Relaxed surfaces of CaNiO3 (P6322)

Miller indices refer to the conventional cell with roughly a = 5.4 Å, c = 4.8 Å. A slab's termination, or an adsorbate's site, needn't be the most stable one. Unless it was free, the lattice is the bulk crystal's, which may come from another functional.

A (10-10) slab (12 Ca, 12 Ni and 36 O atoms), relaxed in r2SCAN+U:
60
Lattice="4.8467 0 0 0 10.7808 0 0 0 27.4685" pbc="T T F"
O 4.148 2.637 7.629
O 2.95 7.653 7.665
Ca 3.382 10.25 7.857
Ca 3.555 4.96 8.04
O 1.784 1.156 8.121
O 0.476 8.959 8.363
O 0.474 6.404 8.489
O 1.762 3.663 8.607
Ni 0.539 2.297 8.974
Ni 2.951 2.286 9.005
Ni 1.71 7.707 9.048
Ni 4.147 7.709 9.079
O 4.185 0.953 9.429
O 2.904 8.975 9.714
O 2.9 6.485 9.831
O 4.198 3.428 9.91
O 1.74 1.948 10.401
Ca 1.036 5.069 10.531
O 0.511 7.803 10.506
Ca 1.006 10.382 10.485
Ca 3.428 2.303 11.99
Ca 3.433 7.719 11.994
O 4.636 0.311 12.356
O 2.216 4.301 12.362
O 4.622 5.701 12.37
O 2.205 9.701 12.371
O 2.208 1.046 13.593
O 4.632 3.573 13.593
Ni 0.997 5.001 13.595
Ni 3.421 5.001 13.591
O 2.209 6.435 13.593
O 4.632 8.968 13.594
Ni 0.997 10.4 13.593
Ni 3.42 10.4 13.594
O 4.628 0.312 14.83
O 2.202 4.3 14.824
O 4.642 5.701 14.816
O 2.212 9.702 14.816
Ca 0.99 2.303 15.195
Ca 0.985 7.719 15.192
Ca 3.382 5.067 16.655
O 3.907 7.803 16.68
Ca 3.411 10.382 16.703
O 2.679 1.948 16.785
O 0.221 3.428 17.276
O 1.518 6.485 17.355
O 1.514 8.974 17.473
O 0.234 0.952 17.757
Ni 0.271 7.707 18.107
Ni 2.709 7.706 18.138
Ni 1.468 2.284 18.181
Ni 3.88 2.296 18.212
O 2.657 3.662 18.58
O 3.944 6.402 18.696
O 3.943 8.957 18.824
O 2.635 1.154 19.064
Ca 0.864 4.959 19.146
Ca 1.036 10.249 19.33
O 1.468 7.649 19.521
O 0.271 2.635 19.557

A (10-11) slab (16 Ca, 16 Ni and 48 O atoms), relaxed in r2SCAN+U with the first 30 atoms held:
80
Lattice="7.2489 0 0 3.2405 10.0079 0 0 0 28.469" pbc="T T F"
O 2.185 1.64 11.758
O 7.43 6.644 11.758
Ca 0.426 0.171 12.273
Ca 5.671 5.175 12.273
O 4.333 3.264 12.553
O 9.578 8.268 12.553
Ca 2.046 3.723 12.834
Ca 7.291 8.727 12.834
O 7.009 3.572 13.349
O 5.005 8.576 13.349
O 4.333 0.971 13.439
Ni 5.671 2.271 13.394
O 2.329 5.975 13.439
Ni 3.667 7.275 13.394
O 7.009 1.278 14.234
O 5.005 6.282 14.234
O 1.908 2.903 15.03
O 7.153 7.907 15.03
O 5.426 2.938 15.12
Ni 7.291 2.92 15.075
O 3.421 7.941 15.12
Ni 5.287 7.924 15.075
Ca 3.667 1.469 15.635
Ca 8.911 6.473 15.635
O 7.574 4.562 15.916
O 5.569 9.566 15.916
Ca 0.042 0.017 16.196
Ca 5.287 5.021 16.196
O 3 4.87 16.711
O 8.245 9.874 16.711
O 3.712 8.683 7.666
O 2.621 0.181 8.342
O 4.321 5.202 8.339
O 7.875 5.24 8.314
Ni 0.714 0.216 8.403
O 6.19 0.506 8.438
Ni 6.035 5.348 8.428
Ca 7.816 9.029 8.849
Ca 2.464 3.905 8.924
O 1.14 1.993 9.125
O 6.406 6.993 9.111
Ca 4.068 7.356 9.41
Ca 6.152 2.365 9.594
Ni 2.419 0.953 9.995
O 3.784 2.242 9.952
Ni 7.7 5.975 10.019
O 9.019 7.267 9.969
O 6.322 4.677 10.077
O 4.269 9.701 10.086
O 1.771 4.977 10.861
O 6.998 9.965 10.865
Ni 4.04 1.608 11.702
O 5.921 1.584 11.69
O 3.916 6.613 11.663
Ni 9.299 6.63 11.71
O 7.58 2.257 16.781
Ni 1.663 3.568 16.758
O 5.568 7.267 16.804
Ni 6.918 8.571 16.769
O 2.999 2.566 17.611
O 8.268 7.57 17.598
O 5.157 4.199 18.396
O 3.176 9.267 18.381
O 1.407 4.22 18.5
Ni 3.264 4.191 18.452
O 6.685 9.21 18.515
Ni 8.55 9.226 18.471
Ca 6.873 2.637 18.89
Ca 4.95 7.718 19.048
O 5.514 0.842 19.349
O 3.504 5.838 19.343
Ca 3.139 1.282 19.608
Ca 8.424 6.364 19.554
O 0.914 1.264 20.013
Ni 4.896 4.896 20.043
O 6.229 5.984 20.134
O 8.932 8.523 20.126
Ni 10.292 9.858 20.065
O 3.634 3.554 20.16
O 4.269 8.899 20.81

A (11-22) slab (12 Ca, 12 Ni and 36 O atoms), relaxed in r2SCAN+U:
60
Lattice="7.2489 0 0 0 9.3364 0 0 0 24.8831" pbc="T T F"
O 1.231 1.673 7.26
O 0.517 8.663 7.711
Ni 2.049 0.208 7.853
Ca 6.386 1.089 7.987
O 4.492 4.64 8.049
O 3.806 1.095 8.052
Ca 2.657 3.167 8.064
O 0.782 4.724 8.128
Ni 6.199 4.594 8.261
O 3.105 8.045 8.445
O 6.583 3.246 9.362
Ni 3.786 0.012 9.557
O 1.963 0.426 9.62
O 6.391 5.71 9.627
O 5.617 8.934 9.554
Ca 4.035 6.33 9.706
Ca 0.554 7.718 9.707
Ni 0.624 4.549 9.963
O 2.066 3.457 10.272
O 1.8 5.876 10.479
O 4.314 1.316 10.824
O 3.894 8.242 11.098
Ni 5.43 9.274 11.359
O 6.948 1.028 11.646
Ca 2.056 1.512 11.637
Ca 5.662 3.04 11.56
O 4.087 4.846 11.659
O 0.382 4.347 11.805
Ni 2.252 4.585 11.756
O 6.638 7.935 11.885
O 2.7 3.267 12.998
O 1.707 9.015 13.079
Ni 7.085 9.253 13.127
O 5.251 0.178 13.225
O 2.39 5.697 13.237
Ca 0.033 6.18 13.246
Ca 3.676 7.708 13.323
Ni 3.908 4.606 13.524
O 5.443 3.573 13.785
O 5.024 5.984 14.059
O 0.288 1.208 14.404
O 0.023 8.125 14.611
Ni 1.464 9.217 14.92
Ca 5.302 1.662 15.177
Ca 1.535 3.05 15.176
O 2.946 1.042 15.256
O 3.72 4.266 15.329
Ni 5.552 4.68 15.326
O 0.125 5.094 15.263
O 2.755 7.914 15.521
O 6.233 3.376 16.438
Ni 3.139 9.262 16.622
O 1.307 0.056 16.755
O 5.532 5.764 16.831
Ca 6.68 7.835 16.819
O 4.845 9.309 16.834
Ca 2.952 5.757 16.897
Ni 0.04 4.876 17.031
O 1.572 3.995 17.172
O 0.858 6.341 17.623

A (11-22) slab (18 Ca, 18 Ni and 54 O atoms), relaxed in r2SCAN+U:
90
Lattice="7.2489 0 0 0 9.3364 0 0 0 30.2892" pbc="T T F"
O 1.359 1.645 7.312
O 0.708 8.649 7.744
Ni 2.226 0.222 7.939
Ca 6.512 1.08 7.949
O 0.688 4.588 7.922
O 4.406 4.743 7.891
Ca 2.683 3.224 8.043
Ni 6.104 4.604 8.068
O 3.923 1.203 8.206
O 3.394 8.13 8.43
O 6.412 3.307 9.259
O 6.381 5.799 9.355
Ni 3.973 0.041 9.662
O 2.118 0.314 9.719
Ca 4.065 6.325 9.657
Ca 0.561 7.737 9.738
O 5.833 9.12 9.672
Ni 0.51 4.571 9.759
O 1.845 3.388 10.194
O 1.816 5.819 10.152
O 4.386 1.278 11.037
O 4.153 8.172 11.128
O 3.961 4.679 11.483
Ni 5.615 9.294 11.501
Ca 2.104 1.547 11.632
Ca 5.7 3.082 11.554
O 0.238 4.597 11.614
Ni 2.104 4.638 11.552
O 7.027 1.151 11.889
O 6.94 8.037 11.964
O 2.38 3.426 12.934
O 2.357 5.882 12.913
Ni 3.702 4.663 13.34
Ca 0.066 6.194 13.341
Ni 0.024 9.299 13.313
O 1.901 9.275 13.292
O 5.408 0.03 13.363
Ca 3.69 7.761 13.357
O 5.029 3.426 13.767
O 5.03 5.887 13.773
O 0.333 1.209 14.687
O 0.306 8.088 14.713
Ca 5.287 1.534 15.145
Ca 1.663 3.096 15.145
Ni 5.287 4.656 15.145
O 7.149 4.655 15.107
Ni 1.663 9.303 15.145
O 3.425 4.655 15.183
O 2.992 1.209 15.602
O 3.019 8.088 15.576
O 5.545 3.426 16.522
O 5.544 5.887 16.516
O 5.166 0.03 16.926
Ni 6.872 4.663 16.95
Ca 3.26 6.194 16.949
Ca 6.884 7.761 16.932
O 1.424 9.275 16.997
Ni 3.301 9.299 16.977
O 0.945 3.426 17.356
O 0.969 5.882 17.376
O 3.634 8.037 18.325
O 3.547 1.151 18.4
Ca 1.221 1.547 18.657
Ca 4.874 3.082 18.735
Ni 1.221 4.638 18.737
O 3.087 4.597 18.675
O 6.613 4.679 18.806
Ni 4.959 9.294 18.788
O 6.421 8.172 19.162
O 6.188 1.278 19.253
O 1.48 3.388 20.095
O 1.509 5.819 20.137
Ni 2.815 4.571 20.53
Ni 6.601 0.041 20.627
O 1.207 0.314 20.57
Ca 6.509 6.325 20.632
Ca 2.764 7.737 20.552
O 4.741 9.12 20.617
O 4.193 5.799 20.934
O 4.162 3.307 21.03
O 7.18 8.13 21.859
O 6.651 1.203 22.083
Ca 0.642 3.224 22.247
Ni 4.47 4.604 22.221
Ni 1.099 0.222 22.35
Ca 4.062 1.08 22.34
O 2.637 4.588 22.367
O 6.168 4.743 22.398
O 2.617 8.649 22.546
O 1.966 1.645 22.977

A (10-11) slab (16 Ca, 16 Ni and 48 O atoms), relaxed in r2SCAN+U:
80
Lattice="5.3904 0 0 0 13.4584 0 0 0 28.469" pbc="T T F"
O 1.155 12.803 7.931
Ni 5.319 0.521 8.343
O 4.176 12.65 8.27
O 1.018 2.14 8.383
O 3.425 9.361 8.403
O 2.142 6.031 8.493
Ni 2.702 7.684 8.582
O 3.98 1.858 8.848
Ca 0.008 10.864 8.804
Ca 2.623 3.716 8.984
O 1.314 8.562 9.328
Ca 2.59 0.072 9.507
Ca 0.143 6.515 9.639
O 4.927 4.267 9.744
Ni 5.377 2.434 9.875
O 0.31 0.618 10.087
Ni 2.777 9.493 10.145
O 1.966 11.148 10.15
O 3.551 7.716 10.162
O 1.415 3.148 10.915
O 4.176 10.44 10.884
O 4.472 2.609 11.542
Ni 0.018 4.198 11.562
O 0.939 5.86 11.626
Ni 2.744 11.239 11.828
O 3.292 13.018 11.764
O 2.155 9.459 11.918
Ca 5.374 0.513 12.336
O 4.013 5.245 12.255
Ca 2.732 7.218 12.337
Ca 2.695 3.321 12.846
Ca 0.051 10.034 12.833
O 1.312 12.009 12.77
O 4.864 7.755 13.141
Ni 0.023 5.961 13.248
O 0.537 4.169 13.361
O 3.563 11.31 13.512
Ni 2.716 12.977 13.531
O 1.863 1.185 13.568
O 1.429 6.721 14.215
O 4.124 0.513 14.254
O 4.558 6.048 14.901
Ni 0.021 7.715 14.938
O 0.868 9.382 14.957
O 3.233 3.064 15.107
Ni 2.719 1.273 15.221
O 2.169 12.938 15.327
Ca 0 3.913 15.623
Ca 2.746 10.658 15.636
O 4.007 8.683 15.699
Ca 0.037 0.016 16.131
Ca 2.678 6.721 16.133
O 1.317 1.989 16.214
Ni 0.049 9.454 16.641
O 4.85 11.234 16.551
O 0.597 7.674 16.705
O 3.634 1.374 16.843
Ni 2.714 3.036 16.907
O 1.777 4.624 16.927
O 4.11 4.086 17.554
O 1.481 10.252 17.585
O 4.662 9.544 18.319
Ni 0.082 11.199 18.324
O 0.856 12.976 18.307
O 3.006 6.616 18.382
Ni 2.681 4.8 18.594
O 2.231 2.967 18.725
Ca 2.838 0.719 18.83
Ca 5.285 7.162 18.962
O 4.01 12.13 19.141
Ca 5.318 3.518 19.485
O 1.285 5.376 19.621
Ca 2.703 9.829 19.665
Ni 0.007 13.008 19.887
O 4.837 1.203 19.976
O 3.714 5.094 20.085
Ni 2.624 6.713 20.126
O 0.73 11.331 20.066
O 1.481 8.042 20.199
O 3.85 7.89 20.538

A (10-11) slab (8 Ca, 8 Ni and 24 O atoms), relaxed in r2SCAN+U with the first 16 atoms held:
40
Lattice="5.3904 0 0 2.6952 6.7292 0 0 0 27.6732" pbc="T T F"
Ni 5.39 4.363 11.713
O 6.1 6.089 11.668
O 4.681 2.638 11.758
Ca 5.39 0.459 12.273
O 3.971 5.236 12.553
Ca 2.695 3.284 12.834
O 1.985 1.105 13.349
O 6.1 4.383 13.439
Ni 5.39 6.109 13.394
O 4.115 0.252 14.234
O 3.405 2.85 15.03
Ni 2.695 1.125 15.075
O 4.681 6.129 15.12
Ca 5.39 3.95 15.635
O 1.276 1.998 15.916
Ca 5.39 0.046 16.196
O 4.068 6.703 7.64
O 6.181 2.542 8.345
Ni 5.47 0.807 8.424
O 7.414 5.904 8.476
Ca 2.69 3.772 8.882
O 3.995 1.786 9.148
Ca 5.468 6.542 9.434
Ni 5.411 2.624 10.016
O 4.709 4.345 9.978
O 0.704 0.884 10.096
O 1.437 3.496 10.882
O 1.959 4.585 16.742
O 3.425 1.149 16.801
Ni 2.691 2.873 16.765
O 4.11 3.76 17.607
O 3.401 6.374 18.395
O 2.002 2.867 18.531
Ni 2.691 4.61 18.474
Ca 2.787 0.663 18.895
O 6.602 5.392 19.352
Ca 5.284 3.416 19.539
O 4.678 1.276 20.12
Ni 2.648 6.388 20.068
O 3.45 4.723 20.174

A (21-32) slab (16 Ca, 16 Ni and 48 O atoms), relaxed in r2SCAN+U with the first 30 atoms held:
80
Lattice="7.2489 0 0 0.7678 11.7951 0 0 0 26.1315" pbc="T T F"
O 1.86 3.987 11.038
Ca 1.578 6.318 10.976
O 3.865 6.837 11.114
O 1.717 8.621 11.414
Ni 3.198 2.753 11.452
Ni 3.582 8.651 11.452
O 5.448 8.68 11.49
O 3.3 10.464 11.789
O 4.536 1.519 11.865
Ca 5.202 5.086 11.927
Ca 6.823 1.521 12.402
O 1.86 2.041 12.54
O 7.873 10.986 12.464
O 6.961 3.825 12.84
Ni 1.578 3.854 12.878
O 3.444 3.884 12.916
Ni 1.962 9.752 12.878
O 1.296 5.668 13.216
O 3.3 8.518 13.292
Ca 3.198 0.29 13.353
Ca 5.586 8.52 13.829
O 5.869 6.189 13.891
O 0.624 9.04 13.967
Ni 7.207 4.956 14.304
O 5.725 10.824 14.266
O 2.207 10.882 14.342
Ni 7.591 10.853 14.304
O 6.54 0.872 14.642
O 1.296 3.722 14.718
Ca 1.962 7.288 14.78
O 0.626 1.39 7.689
O 6.749 4.615 8.04
Ca 3.163 7.459 7.981
O 2.312 5.249 8.118
O 5.246 1.894 8.213
Ca 4.606 4.082 8.27
O 4.974 6.417 8.529
Ni 6.636 0.633 8.642
Ni 6.805 6.268 8.605
O 1.44 6.304 8.657
Ca 1.002 3.161 8.962
O 6.672 8.131 8.974
O 1.263 11.068 9.057
O 3.899 8.808 9.586
Ca 3.44 11.276 9.595
O 5.831 11.666 9.586
O 2.976 1.741 9.903
Ni 4.855 1.666 9.993
Ni 5.26 7.545 10.027
O 6.729 1.661 10.104
O 4.578 3.492 10.418
O 6.54 6.25 10.447
Ca 7.16 9.934 10.413
Ca 3.596 3.778 15.265
O 3.897 1.382 15.379
O 5.857 4.279 15.398
O 3.703 6.062 15.667
Ni 5.567 6.099 15.729
Ni 5.239 0.117 15.76
O 7.437 6.115 15.773
O 5.261 7.924 16.048
O 7.338 10.692 16.164
Ca 7.104 2.568 16.299
Ca 2.413 10.914 16.565
O 2.532 8.54 16.697
O 4.664 11.215 16.905
Ni 3.92 7.213 17.133
O 5.548 1.175 17.216
Ni 3.744 1.291 17.191
O 1.884 1.424 17.291
O 5.25 6.04 17.548
O 3.735 3.025 17.551
Ca 5.967 9.394 17.645
Ni 2.036 3.102 17.982
Ca 7.468 5.971 18.086
O 0.476 3.757 18.211
O 2.527 6.525 18.169
Ni 2.218 8.26 18.445
O 7.74 8.284 18.602
O 4.052 8.406 18.561

A (30-32) slab (16 Ca, 16 Ni and 48 O atoms), relaxed in r2SCAN+U with the first 34 atoms held:
80
Lattice="5.3904 0 0 0 17.2795 0 0 0 26.5293" pbc="T T F"
O 4.681 3.414 11.163
O 3.405 12.054 11.163
O 3.971 6.117 11.438
O 4.115 14.757 11.438
O 3.405 0.181 11.713
O 4.681 8.821 11.713
Ca 0 1.377 12.093
Ca 2.695 4.257 12.093
Ni 0 7.137 12.093
Ni 2.695 15.777 12.093
O 0.71 5.453 12.472
O 1.985 14.093 12.472
O 1.419 8.157 12.747
O 1.276 16.796 12.747
O 1.985 2.22 13.022
O 0.71 10.86 13.022
Ni 2.695 0.536 13.402
Ni 0 9.176 13.402
Ca 2.695 12.056 13.402
Ca 0 14.936 13.402
O 4.681 7.492 13.782
O 3.405 16.132 13.782
O 4.115 1.556 14.057
O 3.971 10.196 14.057
O 3.405 4.259 14.332
O 4.681 12.899 14.332
Ni 2.695 2.576 14.712
Ca 0 5.455 14.712
Ca 2.695 8.335 14.712
Ni 0 11.215 14.712
O 1.985 0.892 15.091
O 0.71 9.532 15.091
O 1.276 3.595 15.366
O 1.419 12.235 15.366
O 1.457 0.066 7.599
O 0.781 2.648 7.832
Ni 0.134 0.934 8.273
Ca 2.735 3.722 8.326
O 4.785 16.619 8.637
O 4.023 1.988 8.835
O 4.091 10.734 8.906
O 4.69 4.686 9.082
O 3.45 13.345 9.127
Ca 2.809 0.104 9.429
Ca 5.381 14.605 9.437
Ni 0.031 3.041 9.481
Ni 2.771 11.638 9.547
O 0.787 1.354 9.887
O 2.025 10.048 9.934
O 1.442 4.088 10.128
O 1.289 12.73 10.088
O 0.713 6.796 10.433
O 1.995 15.41 10.409
Ca 0.069 10.847 10.721
Ni 0.001 5.115 10.753
Ca 2.663 8.05 10.761
Ni 2.702 13.732 10.763
O 0.748 14.975 15.63
O 1.971 6.312 15.673
Ca 2.801 16.139 15.913
Ca 5.335 1.677 15.965
Ni 0.014 13.265 16.032
Ni 2.692 4.601 16.053
O 3.414 2.927 16.385
O 4.691 11.593 16.443
O 4.12 5.65 16.678
O 3.935 14.243 16.727
O 3.492 8.411 16.927
O 4.737 16.936 16.995
Ca 0.132 9.563 17.234
Ni 5.362 15.328 17.244
Ni 2.723 6.686 17.337
Ca 2.617 12.343 17.312
O 2.002 5.036 17.749
O 0.753 13.71 17.692
O 1.269 7.693 18.022
O 2.063 10.363 18.316
Ca 5.382 5.925 18.464
Ni 2.726 8.763 18.549
O 3.5 7.139 18.996

A (20-21) slab (20 Ca, 20 Ni and 60 O atoms), relaxed in r2SCAN+U:
100
Lattice="5.3904 0 0 0 21.5177 0 0 0 25.6468" pbc="T T F"
O 3.402 0.688 7.662
O 1.171 10.838 7.872
Ca 0.007 1.85 7.998
O 1.178 8.03 8.133
Ni 5.388 9.319 8.197
O 4.075 10.702 8.193
Ca 2.771 12.489 8.232
O 5.074 13.256 8.305
O 4.223 8.023 8.434
Ni 2.714 20.647 8.385
O 1.905 2.89 8.728
O 2.155 19.056 8.802
O 1.285 0.187 8.861
Ni 0.011 11.602 9.079
Ni 2.743 1.36 9.307
Ca 2.614 9.217 9.44
O 4.143 2.507 9.675
O 3.312 5.257 9.65
Ca 0.036 6.515 9.663
O 1.003 15.396 9.731
Ca 0.131 19.878 9.78
O 0.276 9.893 9.867
O 3.584 21.228 9.867
O 1.321 12.587 10.001
Ni 5.35 13.862 10.041
Ca 2.645 17.061 9.979
Ni 2.72 3.62 10.264
O 3.975 15.138 10.277
O 4.269 12.369 10.41
O 4.915 17.772 10.449
O 1.316 4.659 10.893
O 1.854 7.405 10.879
O 2.13 1.924 10.964
Ni 5.363 16.056 11.119
Ni 2.742 5.826 11.314
Ca 0.042 2.8 11.649
O 4.14 7.02 11.627
Ca 2.62 13.603 11.618
O 3.179 9.758 11.701
O 3.554 4.205 11.82
O 0.329 14.379 11.828
O 1 19.828 11.814
O 1.375 17.027 11.923
Ca 5.343 10.74 11.955
Ca 2.757 21.44 12.116
Ni 5.389 18.261 12.224
Ni 2.74 8.052 12.361
O 4.028 19.494 12.528
O 4.931 0.65 12.581
O 4.422 16.722 12.616
O 1.727 11.819 13.031
O 2.235 6.374 13.066
O 1.333 9.047 13.119
Ni 0.045 20.489 13.286
Ni 2.694 10.28 13.423
Ca 0.061 7.101 13.53
O 4.071 11.514 13.724
Ca 2.648 17.801 13.692
O 0.859 2.819 13.826
O 3.695 8.713 13.832
O 3.024 14.162 13.818
O 0.484 18.783 13.946
O 1.445 0.003 14.02
Ca 2.738 4.223 13.998
Ca 5.316 14.938 14.028
Ni 0.047 1.198 14.333
Ni 2.668 12.485 14.528
O 4.825 5.1 14.682
O 4.011 2.364 14.754
O 4.549 21.136 14.767
O 2.22 10.769 15.198
O 1.574 16.172 15.237
Ni 0.025 3.403 15.383
O 1.279 13.404 15.37
Ni 2.655 14.679 15.606
O 4.016 15.954 15.646
Ca 5.34 11.48 15.668
O 0.888 7.313 15.78
O 2.971 18.648 15.78
Ca 2.826 8.663 15.867
O 3.698 13.146 15.915
Ca 2.731 0.509 15.983
O 0.617 1.767 15.997
O 1.448 4.516 15.972
Ca 5.309 19.324 16.207
Ni 0.047 5.663 16.34
Ni 2.706 16.94 16.568
O 3.98 6.836 16.786
O 4.85 9.485 16.845
O 4.6 4.134 16.918
O 1.528 20.519 17.213
Ni 0.019 7.894 17.262
O 2.379 15.286 17.342
Ca 0.076 16.052 17.415
Ni 2.693 19.222 17.45
O 1.379 17.839 17.453
O 3.873 20.511 17.514
Ca 2.702 5.174 17.648
O 3.866 17.704 17.775
O 0.707 6.336 17.985

A (11-21) slab (20 Ca, 20 Ni and 60 O atoms), relaxed in r2SCAN+U with the first 40 atoms held:
100
Lattice="7.2489 0 0 -2.4727 14.2853 0 0 0 26.7974" pbc="T T F"
Ni 6.055 1.005 11.569
Ca 2.814 5.767 11.569
Ni 4.818 8.148 11.569
Ca 1.578 12.91 11.569
O 4.717 2.131 12.221
O 3.481 9.274 12.221
Ca 2.43 2.022 12.747
O -0.528 4.939 12.716
Ni -0.81 6.784 12.747
O 1.055 6.82 12.716
Ca 1.194 9.165 12.747
O -1.764 12.082 12.716
Ni -2.046 13.927 12.747
O -0.181 13.963 12.716
O 0.144 1.486 12.778
O 4.573 6.748 12.778
O -1.093 8.628 12.778
O 3.337 13.89 12.778
O 2.148 4.294 13.273
O 0.912 11.436 13.273
Ca 6.055 3.039 13.925
Ni 0.81 5.42 13.925
Ca 4.818 10.182 13.925
Ni -0.426 12.563 13.925
O -0.528 6.546 14.576
O -1.764 13.689 14.576
O 2.713 2.212 15.071
O 0.565 4.02 15.134
Ni 2.43 4.056 15.103
O 4.296 4.092 15.071
O 2.148 5.901 15.134
Ca 4.435 6.437 15.103
O 1.476 9.354 15.071
O -0.672 11.162 15.134
Ni 1.194 11.199 15.103
O 3.06 11.235 15.071
O 0.912 13.043 15.134
Ca 3.198 13.58 15.103
O 5.389 1.566 15.629
O 4.152 8.709 15.629
O 2.953 5.179 8.025
O 1.694 12.287 8.02
O -0.013 14.208 7.986
O 1.33 3.364 8.12
O 1.03 7.044 8.082
Ca 3.135 7.444 8.141
O -2.015 12.513 8.059
Ca 4.633 0.254 8.15
Ni 1.094 5.237 8.178
O -0.648 5.269 8.185
O -0.014 10.554 8.168
Ni -0.114 12.461 8.162
O 4.577 13.679 8.188
O 4.044 2.55 8.594
O 2.733 9.693 8.593
Ca 1.022 1.297 9.127
Ni 2.771 3.767 9.201
Ca -0.269 8.479 9.205
Ni 1.48 10.918 9.214
O 1.46 4.956 9.905
O 0.178 12.158 9.913
O 6.281 2.326 10.289
Ca 6.375 4.673 10.348
O 5.024 9.491 10.291
O 4.687 0.502 10.401
Ni 4.388 2.359 10.383
O 4.141 4.205 10.421
O 3.447 7.652 10.383
Ni 3.13 9.509 10.385
O 2.893 11.356 10.4
Ca 5.13 11.828 10.388
O 2.526 2.381 10.478
O 1.261 9.541 10.5
O -1.089 7.018 10.921
O -2.314 14.154 10.934
Ca 2.046 0.409 16.176
Ni 4.04 2.657 16.3
Ca 0.823 7.4 16.314
Ni 2.814 9.776 16.285
O 2.651 3.785 16.96
O 1.489 10.964 16.992
Ca 0.308 3.736 17.339
O 4.787 6.497 17.335
O 2.593 8.345 17.449
Ca -0.853 10.787 17.422
O 3.79 1.235 17.466
Ni 5.644 1.311 17.527
Ni 4.44 8.351 17.474
O -0.896 8.501 17.455
O 4.17 10.168 17.515
O 3.479 13.782 17.473
O 5.31 3.172 17.623
O 0.26 1.43 17.7
O 0.21 5.859 18.103
Ni -2.194 13.962 18.281
Ca 3.959 4.796 18.354
Ni -1.087 6.988 18.514
Ca 3.152 11.792 18.462
O -1.891 12.326 18.793
O 4.821 7.937 19.246

A (20-23) slab (16 Ca, 16 Ni and 48 O atoms), relaxed in r2SCAN+U with the first 30 atoms held:
80
Lattice="5.3904 0 0 2.6952 17.032 0 0 0 25.3504" pbc="T T F"
Ni 2.695 10.045 10.831
O 3.405 11.745 11.128
O 0.71 3.127 11.198
O 6.81 15.952 11.163
Ni 5.39 4.827 11.495
Ca 5.39 8.765 11.717
O 4.681 6.527 11.792
O 6.666 10.734 11.827
Ca 5.39 12.703 11.938
O 4.681 14.941 11.863
Ni 5.39 16.642 12.159
O 3.405 1.31 12.456
O 1.419 5.517 12.491
O 3.405 9.724 12.527
Ni 2.695 11.424 12.824
Ca 2.695 15.362 13.045
O 7.376 13.124 13.12
O 1.276 0.299 13.156
O 4.681 4.506 13.191
Ca 5.39 2.268 13.266
Ni 5.39 6.206 13.488
O 6.1 7.907 13.784
O 4.115 12.113 13.82
O 6.1 16.32 13.855
Ni 2.695 0.989 14.152
O 1.985 2.689 14.449
Ca 2.695 4.927 14.373
O 3.971 6.896 14.484
O 1.985 11.103 14.519
Ca 2.695 8.865 14.595
Ni 5.467 2.429 7.478
O 4.935 4.111 7.676
O 6.458 8.314 7.816
O 4.607 12.325 7.814
Ca 5.323 6.365 8.09
Ni 5.338 13.876 8.201
Ca 5.367 10.259 8.296
O 1.461 2.774 8.442
O 6.171 15.5 8.458
O 3.228 6.994 8.553
Ni 2.516 8.602 8.826
O 4.67 1.77 9.049
O 2.04 10.459 9.113
O 3.911 14.706 9.133
Ca 2.775 12.7 9.201
Ca 8.015 16.604 9.378
Ni 5.429 3.52 9.465
O 6.149 5.193 9.848
O 4.07 9.254 9.826
O 6.08 13.51 9.856
Ni 5.395 15.269 10.146
Ca 2.726 2.194 10.356
O 3.99 4.172 10.441
O 4.703 16.978 10.435
O 1.912 8.372 10.513
Ca 2.725 6.119 10.629
Ni 2.699 12.81 14.834
O 4.11 1.743 15.107
O 3.4 14.521 15.087
O 6.119 5.826 15.159
Ni 5.428 7.518 15.506
O 6.675 13.503 15.814
O 2.049 0.698 15.89
O 4.717 9.203 15.856
Ca 5.404 11.582 15.893
Ca 5.452 15.441 15.965
Ni 2.632 2.451 16.134
O 1.469 8.168 16.461
O 3.425 12.566 16.493
O 3.461 4.029 16.638
Ni 2.764 14.309 16.747
Ca 5.355 1.015 16.876
O 1.116 2.945 16.967
O 7.388 15.922 16.972
Ca 5.543 4.892 17.152
O 4.887 7.12 17.23
Ni 5.53 8.884 17.437
O 3.701 2.992 17.602
O 4.091 14.879 17.683
O 5.639 10.451 17.926

A (30-32) slab (16 Ca, 16 Ni and 48 O atoms), relaxed in r2SCAN+U with the first 32 atoms held:
80
Lattice="5.3904 0 0 0 17.2795 0 0 0 25.495" pbc="T T F"
O 1.419 8.157 10.783
O 1.276 16.796 10.783
O 1.985 2.22 11.058
O 0.71 10.86 11.058
Ni 2.695 0.536 11.438
Ni 0 9.176 11.438
Ca 2.695 12.056 11.438
Ca 0 14.936 11.438
O 4.681 7.492 11.818
O 3.405 16.132 11.818
O 4.115 1.556 12.093
O 3.971 10.196 12.093
O 3.405 4.259 12.368
O 4.681 12.899 12.368
Ni 2.695 2.576 12.747
Ca 0 5.455 12.747
Ca 2.695 8.335 12.747
Ni 0 11.215 12.747
O 1.985 0.892 13.127
O 0.71 9.532 13.127
O 1.276 3.595 13.402
O 1.419 12.235 13.402
O 1.985 6.298 13.677
O 0.71 14.938 13.677
Ca 0 1.735 14.057
Ni 2.695 4.615 14.057
Ni 0 13.254 14.057
Ca 2.695 16.134 14.057
O 3.405 2.931 14.437
O 4.681 11.571 14.437
O 4.115 5.634 14.712
O 3.971 14.274 14.712
O 0.547 1.09 7.79
Ca 2.398 17.238 7.76
O 1.13 12.886 7.923
Ni 0.714 2.818 7.983
O 1.515 4.397 8.067
O 0.783 6.93 8.444
O 1.943 15.294 8.504
Ni 0.111 5.246 8.747
O 2.469 10.597 8.747
Ca 0.102 11.176 8.876
Ni 2.405 13.557 8.85
O 4.809 3.533 9.005
Ca 2.705 8.21 8.95
O 3.181 11.806 9.132
O 3.982 6.233 9.346
O 3.972 14.464 9.575
O 3.413 0.094 9.738
O 4.754 8.891 9.711
Ca 2.807 4.322 10.055
Ni 0.013 7.193 10.09
Ca 5.367 1.287 10.15
Ni 2.681 15.655 10.158
O 0.709 5.478 10.45
O 1.884 14.003 10.543
O 3.405 8.313 15.045
O 4.579 17.067 14.952
Ca 2.672 12.504 15.345
Ni 5.376 15.416 15.337
Ni 2.708 6.598 15.405
Ca 0.112 9.469 15.44
O 2.059 4.9 15.784
O 0.718 13.696 15.757
O 1.277 16.606 15.92
O 1.287 7.558 16.149
O 0.486 1.985 16.363
Ca 0.01 5.58 16.545
O 2.114 10.257 16.49
Ni 5.1 0.234 16.645
Ca 2.798 2.615 16.619
O 5.164 3.194 16.748
Ni 2.806 8.545 16.748
O 4.638 15.776 16.991
O 3.478 6.861 17.051
O 4.211 9.394 17.428
Ni 3.41 10.973 17.512
O 3.825 0.905 17.572
O 3.242 12.701 17.705
Ca 5.094 13.832 17.735
